Relaxed structures: KCuH2

In KCuH2, every Cu atom was replaced by Ag or Au. Each began in the structure of KCuH2, and the atoms and the lattice relaxed within its symmetry.

KCuH2 (C2/m), relaxed in AM05 (VASP):
{"group": "C2/m", "cell": {"a": 11.213, "b": 4.638, "c": 5.69, "beta": 120.37}, "sites": [["Cu", "4g", 0, 0.2502, 0], ["H", "4i", 0.002, 0.5, 0.7832], ["H", "4i", 0.129, 0, 0.1309], ["K", "4i", 0.179, 0, 0.6798]]}

KCuH2 (C2/m), relaxed in MS1 (VASP):
{"group": "C2/m", "cell": {"a": 11.238, "b": 4.629, "c": 5.693, "beta": 120.43}, "sites": [["Cu", "4g", 0, 0.2501, 0], ["H", "4i", 0.0018, 0.5, 0.2223], ["H", "4i", 0.1301, 0, 0.1283], ["K", "4i", 0.1777, 0, 0.6769]]}

KCuH2 (C2/m), relaxed in vdW-DF-cx (SIESTA):
{"group": "C2/m", "cell": {"a": 11.023, "b": 4.655, "c": 5.585, "beta": 120.43}, "sites": [["Cu", "4g", 0, 0.2501, 0], ["H", "4i", 0.0009, 0.5, 0.7753], ["H", "4i", 0.1329, 0, 0.1338], ["K", "4i", 0.179, 0, 0.6794]]}

KAgH2 (C2/m), relaxed in PBEsol (our DFT code):
{"group": "C2/m", "cell": {"a": 11.319, "b": 5.214, "c": 5.726, "beta": 117.28}, "sites": [["Ag", "4g", 0, 0.2503, 0], ["H", "4i", 0.0538, 0.5, 0.8286], ["H", "4i", 0.1324, 0, 0.1807], ["K", "4i", 0.1847, 0, 0.7033]]}

KAgH2 (C2/m), relaxed in AM05 (VASP):
{"group": "C2/m", "cell": {"a": 11.438, "b": 5.23, "c": 5.832, "beta": 116.31}, "sites": [["Ag", "4g", 0, 0.2504, 0], ["H", "4i", 0.0617, 0.5, 0.8444], ["H", "4i", 0.1267, 0, 0.1877], ["K", "4i", 0.1855, 0, 0.7073]]}

KAgH2 (C2/m), relaxed in r2SCAN (our DFT code):
{"group": "C2/m", "cell": {"a": 11.394, "b": 5.241, "c": 5.778, "beta": 117.2}, "sites": [["Ag", "4g", 0, 0.2504, 0], ["H", "4i", 0.0569, 0.5, 0.8313], ["H", "4i", 0.1333, 0, 0.1852], ["K", "4i", 0.1848, 0, 0.7056]]}

KAgH2 (C2/m), relaxed in HSE06 (our DFT code):
{"group": "C2/m", "cell": {"a": 11.469, "b": 5.295, "c": 5.831, "beta": 115.26}, "sites": [["Ag", "4g", 0, 0.2507, 0], ["H", "4i", 0.0712, 0.5, 0.8555], ["H", "4i", 0.1236, 0, 0.1995], ["K", "4i", 0.1864, 0, 0.7118]]}

KAgH2 (C2/m), relaxed in vdW-DF-cx (SIESTA):
{"group": "C2/m", "cell": {"a": 11.281, "b": 5.236, "c": 5.691, "beta": 119.33}, "sites": [["Ag", "4g", 0, 0.2501, 0], ["H", "4i", 0.0274, 0.5, 0.7862], ["H", "4i", 0.1428, 0, 0.166], ["K", "4i", 0.1832, 0, 0.6934]]}

KAuH2 (Immm), unstable to distortion according to a learned potential, relaxed in AM05 (VASP):
{"group": "Immm", "cell": {"a": 5.242, "b": 5.807, "c": 10.053}, "sites": [["Au", "4e", 0.2497, 0.5, 0.5], ["H", "4h", 0, 0.27, 0.5], ["H", "4i", 0, 0, 0.1335], ["K", "4j", 0, 0.5, 0.1806]]}

KAuH2 (Immm), unstable to distortion according to a learned potential, relaxed in r2SCAN (our DFT code):
{"group": "Immm", "cell": {"a": 5.261, "b": 5.763, "c": 9.93}, "sites": [["Au", "4e", 0.2498, 0.5, 0.5], ["H", "4h", 0, 0.2665, 0.5], ["H", "4i", 0, 0, 0.1365], ["K", "4j", 0, 0.5, 0.1797]]}

KAuH2 (Immm), unstable to distortion according to a learned potential, relaxed in MS1 (VASP):
{"group": "Immm", "cell": {"a": 5.22, "b": 5.822, "c": 10.081}, "sites": [["Au", "4e", 0.2498, 0.5, 0.5], ["H", "4h", 0, 0.2687, 0.5], ["H", "4i", 0, 0, 0.1345], ["K", "4j", 0, 0.5, 0.1794]]}

KAuH2 (Immm), unstable to distortion according to a learned potential, relaxed in HSE06 (our DFT code):
{"group": "Immm", "cell": {"a": 5.283, "b": 5.807, "c": 10.065}, "sites": [["Au", "4e", 0.2497, 0.5, 0.5], ["H", "4h", 0, 0.2688, 0.5], ["H", "4i", 0, 0, 0.1343], ["K", "4j", 0, 0.5, 0.1811]]}

KAuH2 (Immm), unstable to distortion according to a learned potential, relaxed in vdW-DF-cx (SIESTA):
{"group": "Immm", "cell": {"a": 5.285, "b": 5.669, "c": 9.753}, "sites": [["Au", "4e", 0.2498, 0.5, 0.5], ["H", "4h", 0, 0.2603, 0.5], ["H", "4i", 0, 0, 0.1402], ["K", "4j", 0, 0.5, 0.1805]]}
